Relaxed structures: Ag(111) on Nb2O5(110) (B-type pentoxide structure)

The metal film is strained to fit the substrate, and the learned potential PET-MAD placed it. DFT then relaxed the substrate's upper half and the film's two nearest planes, with the rest of the film rigid.

The substrate's slab alone (24 Nb and 60 O atoms), relaxed in r2SCAN+rVV10:
84
Lattice="5.5486 0 0 0.5685 19.8921 0 0 0 28.9068" pbc="T T F"
O 5.2 4.59 5.5
O 3.54 11.22 5.5
O 1.88 17.851 5.5
O 0.238 0.98 5.635
O 4.127 7.611 5.635
O 2.467 14.241 5.635
Nb 0.198 2.82 6.123
Nb 4.086 9.451 6.123
Nb 2.426 16.082 6.123
O 2.701 0.565 6.574
O 1.041 7.196 6.574
O 4.93 13.827 6.574
O 1.877 3.055 6.653
Nb 4.892 6.073 6.728
O 5.766 9.686 6.653
Nb 3.232 12.704 6.728
O 4.106 16.317 6.653
Nb 1.572 19.334 6.728
O 4.564 2.692 7.504
O 2.904 9.323 7.504
O 1.244 15.953 7.504
O 3.436 5.454 7.614
O 1.776 12.084 7.614
O 5.664 18.715 7.614
Nb 2.927 1.779 7.975
Nb 1.267 8.409 7.975
Nb 5.156 15.04 7.975
O 0.596 5.135 8.111
O 4.485 11.765 8.111
O 2.825 18.396 8.111
O 1.062 0.92 8.455
O 4.951 7.551 8.455
O 3.291 14.182 8.455
O 3.86 0.566 9.093
O 2.2 7.197 9.093
O 0.54 13.828 9.093
O 2.501 3.235 9.247
Nb 2.033 5.09 9.238
O 0.841 9.866 9.247
Nb 0.373 11.721 9.238
O 4.73 16.496 9.247
Nb 4.261 18.351 9.238
Nb 0.161 1.072 10.203
O 5.341 2.877 10.216
O 3.902 5.55 10.235
Nb 4.05 7.702 10.203
O 3.681 9.507 10.216
O 2.241 12.181 10.235
Nb 2.39 14.333 10.203
O 2.021 16.138 10.216
O 0.582 18.812 10.235
O 1.152 5.213 10.954
O 5.04 11.844 10.954
O 3.381 18.474 10.954
O 1.628 0.997 11.316
O 5.516 7.627 11.316
O 3.856 14.258 11.316
Nb 4.833 4.403 11.419
Nb 3.173 11.034 11.419
Nb 1.513 17.665 11.419
O 4.346 0.672 11.787
O 2.686 7.303 11.787
O 1.026 13.933 11.787
O 3.212 3.457 11.886
O 1.552 10.088 11.886
O 5.441 16.718 11.886
Nb 2.87 0.073 12.669
Nb 1.21 6.704 12.669
Nb 5.098 13.335 12.669
O 0.334 3.102 12.764
O 5.038 5.585 12.83
O 4.223 9.732 12.764
O 3.378 12.216 12.83
O 2.563 16.363 12.764
O 1.718 18.847 12.83
Nb 2.019 3.324 13.265
Nb 0.359 9.955 13.265
Nb 4.247 16.586 13.265
O 1.968 5.167 13.756
O 5.856 11.798 13.756
O 4.196 18.429 13.756
O 2.572 1.555 13.894
O 0.912 8.185 13.894
O 4.8 14.816 13.894

The strained film alone (64 Ag atoms), relaxed in r2SCAN+rVV10:
64
Lattice="5.5486 0 0 0.5685 19.8921 0 0 0 28.9068" pbc="T T F"
Ag 2.238 1.152 16.072
Ag 5.012 1.152 16.072
Ag 0.922 3.638 16.072
Ag 3.696 3.638 16.072
Ag 2.38 6.124 16.072
Ag 5.154 6.124 16.072
Ag 1.064 8.611 16.072
Ag 3.838 8.611 16.072
Ag 2.522 11.098 16.072
Ag 5.296 11.098 16.072
Ag 1.206 13.584 16.072
Ag 3.98 13.584 16.072
Ag 2.664 16.07 16.072
Ag 5.438 16.07 16.072
Ag 1.348 18.557 16.072
Ag 4.122 18.557 16.072
Ag 0.841 2.02 18.472
Ag 3.615 2.02 18.472
Ag 2.299 4.507 18.472
Ag 5.074 4.507 18.472
Ag 0.983 6.993 18.472
Ag 3.757 6.993 18.472
Ag 2.441 9.48 18.472
Ag 5.216 9.48 18.472
Ag 1.125 11.966 18.472
Ag 3.9 11.966 18.472
Ag 2.584 14.453 18.472
Ag 5.358 14.453 18.472
Ag 1.267 16.939 18.472
Ag 4.042 16.939 18.472
Ag 2.726 19.426 18.472
Ag 5.5 19.426 18.472
Ag 0.771 0.394 20.85
Ag 3.546 0.394 20.85
Ag 2.229 2.88 20.85
Ag 5.004 2.88 20.85
Ag 0.913 5.367 20.85
Ag 3.688 5.367 20.85
Ag 2.372 7.853 20.85
Ag 5.146 7.853 20.85
Ag 1.055 10.34 20.85
Ag 3.83 10.34 20.85
Ag 2.514 12.826 20.85
Ag 5.288 12.826 20.85
Ag 1.198 15.313 20.85
Ag 3.972 15.313 20.85
Ag 2.656 17.799 20.85
Ag 5.43 17.799 20.85
Ag 2.182 1.222 23.203
Ag 4.956 1.222 23.203
Ag 0.866 3.709 23.203
Ag 3.64 3.709 23.203
Ag 2.324 6.195 23.203
Ag 5.098 6.195 23.203
Ag 1.008 8.682 23.203
Ag 3.782 8.682 23.203
Ag 2.466 11.168 23.203
Ag 5.241 11.168 23.203
Ag 1.15 13.655 23.203
Ag 3.925 13.655 23.203
Ag 2.608 16.142 23.203
Ag 5.383 16.142 23.203
Ag 1.292 18.628 23.203
Ag 4.067 18.628 23.203
